Relaxed surfaces of ZrTaB4 (P6/mmm)

Miller indices refer to the conventional cell with roughly a = 3.1 Å, c = 6.8 Å. A slab's termination, or an adsorbate's site, needn't be the most stable one. Unless it was free, the lattice is the bulk crystal's, which may come from another functional.

A (10-12) slab (20 B, 5 Ta and 5 Zr atoms), relaxed in r2SCAN:
30
Lattice="3.1249 0 0 0 8.7269 0 0 0 24.2848" pbc="T T F"
B 1.562 3.441 7.555
B 0 8.015 7.65
Zr 0 5.427 7.879
Ta 1.562 1.045 8.025
B 0 2.867 7.973
B 1.562 7.375 8.03
B 0 1.757 9.65
B 1.562 6.229 9.659
Zr 1.562 3.713 10.025
Ta 0 8.064 10.036
B 1.562 1.18 10.33
B 0 5.657 10.357
B 1.562 0.055 11.769
B 0 4.543 11.825
Zr 0 2.013 12.142
Ta 1.562 6.376 12.142
B 1.562 3.971 12.516
B 0 8.21 12.459
B 0 7.096 13.928
B 1.562 2.846 13.955
Ta 0 4.689 14.249
Zr 1.562 0.313 14.26
B 0 2.269 14.634
B 1.562 6.524 14.626
B 0 1.159 16.311
Ta 1.562 2.981 16.26
B 1.562 5.378 16.255
Zr 0 7.326 16.406
B 0 4.738 16.634
B 1.562 0.585 16.73

A (11-24) slab (36 B, 9 Ta and 9 Zr atoms), relaxed in r2SCAN:
54
Lattice="5.4126 0 0 0 9.2695 0 0 0 24.3243" pbc="T T F"
B 0.834 2.702 7.583
B 4.578 2.702 7.583
Zr 0 5.104 7.583
Ta 0 0.426 7.748
B 0.855 7.531 7.695
B 4.557 7.531 7.695
B 1.821 1.614 8.513
B 3.592 1.614 8.513
B 1.814 6.383 8.584
B 3.599 6.383 8.584
Zr 2.706 4.02 8.664
Ta 2.706 8.644 8.729
B 0.902 0.593 9.841
B 4.51 0.593 9.841
Zr 0 2.973 9.902
B 0.903 5.335 9.862
B 4.509 5.335 9.862
Ta 0 7.582 9.917
Zr 2.706 1.894 10.999
B 1.811 4.267 11.024
B 3.601 4.267 11.024
Ta 2.706 6.533 10.986
B 1.81 8.789 10.965
B 3.603 8.789 10.965
B 0.909 7.736 12.132
B 4.503 7.736 12.132
Zr 0 0.842 12.162
B 0.909 3.217 12.192
B 4.503 3.217 12.192
Ta 0 5.476 12.162
Ta 2.706 4.42 13.338
B 1.811 6.686 13.3
B 3.601 6.686 13.3
Zr 2.706 9.059 13.325
B 1.81 2.164 13.359
B 3.603 2.164 13.359
Ta 0 3.371 14.407
Zr 0 7.98 14.422
B 0.902 1.09 14.484
B 4.51 1.09 14.484
B 0.903 5.618 14.462
B 4.509 5.618 14.462
Ta 2.706 2.309 15.595
B 1.814 4.569 15.74
B 3.599 4.569 15.74
Zr 2.706 6.933 15.66
B 1.821 0.07 15.812
B 3.592 0.07 15.812
Ta 0 1.258 16.576
B 0.855 3.422 16.63
B 4.557 3.422 16.63
Zr 0 5.849 16.741
B 0.834 8.251 16.741
B 4.578 8.251 16.741

A (10-13) slab (48 B, 12 Ta and 12 Zr atoms), relaxed in r2SCAN:
72
Lattice="3.1249 0 0 0 21.2395 0 0 0 25.4671" pbc="T T F"
Zr 0 0.26 7.553
B 0 2.668 7.808
B 1.562 13.247 7.922
B 1.562 1.994 8.099
B 0 12.521 8.313
Ta 1.562 4.324 8.518
B 1.562 6.751 8.507
Ta 0 14.865 8.508
B 0 17.301 8.541
B 0 6.095 8.796
B 1.562 16.66 8.873
Zr 0 8.587 9.203
Zr 1.562 19.17 9.192
B 1.562 0.506 9.413
B 0 11.123 9.396
B 1.562 10.432 9.922
B 0 21.025 9.957
Ta 0 2.234 10.149
Ta 1.562 12.83 10.202
B 1.562 15.273 10.249
B 0 4.673 10.251
B 1.562 3.973 10.801
B 0 14.579 10.81
Zr 1.562 6.501 10.983
Zr 0 17.107 11.008
B 1.562 9.043 11.116
B 0 19.636 11.15
B 0 8.339 11.698
B 1.562 18.945 11.731
Ta 1.562 0.128 11.847
Ta 0 10.75 11.876
B 1.562 2.571 11.974
B 0 13.187 12.011
B 0 1.87 12.538
B 1.562 12.486 12.572
Zr 0 4.424 12.73
Zr 1.562 15.022 12.737
B 0 6.959 12.895
B 1.562 17.575 12.929
B 1.562 6.259 13.456
B 0 16.874 13.493
Ta 1.562 8.695 13.592
Ta 0 19.317 13.62
B 0 0.5 13.736
B 1.562 11.106 13.769
B 1.562 21.049 14.317
B 0 10.403 14.352
Zr 1.562 2.339 14.459
Zr 0 12.944 14.484
B 1.562 4.867 14.657
B 0 15.473 14.666
B 0 4.172 15.218
B 1.562 14.773 15.216
Ta 0 6.616 15.265
Ta 1.562 17.211 15.318
B 0 9.013 15.545
B 1.562 19.66 15.51
B 1.562 8.323 16.071
B 0 18.94 16.054
Zr 0 0.276 16.275
Zr 1.562 10.858 16.264
B 0 2.785 16.594
B 1.562 13.35 16.671
B 1.562 2.145 16.926
Ta 0 15.121 16.949
Ta 1.562 4.581 16.959
B 0 12.695 16.96
B 1.562 6.924 17.154
B 0 17.451 17.368
B 0 6.198 17.545
B 1.562 16.777 17.659
Zr 1.562 19.185 17.915

A (0001) slab (8 B, 2 Ta and 2 Zr atoms), relaxed in r2SCAN with the first 6 atoms held:
12
Lattice="3.1249 0 0 -1.5625 2.7063 0 0 0 26.911" pbc="T T F"
B 1.562 0.902 10.785
B 0 1.804 10.785
Zr 0 0 12.565
B 1.562 0.902 14.346
B 0 1.804 14.346
Ta 0 0 15.988
B 1.562 0.902 7.536
B 0 1.804 7.536
Ta 0 0 9.16
B 1.562 0.902 17.636
B 0 1.804 17.636
Zr 0 0 19.31
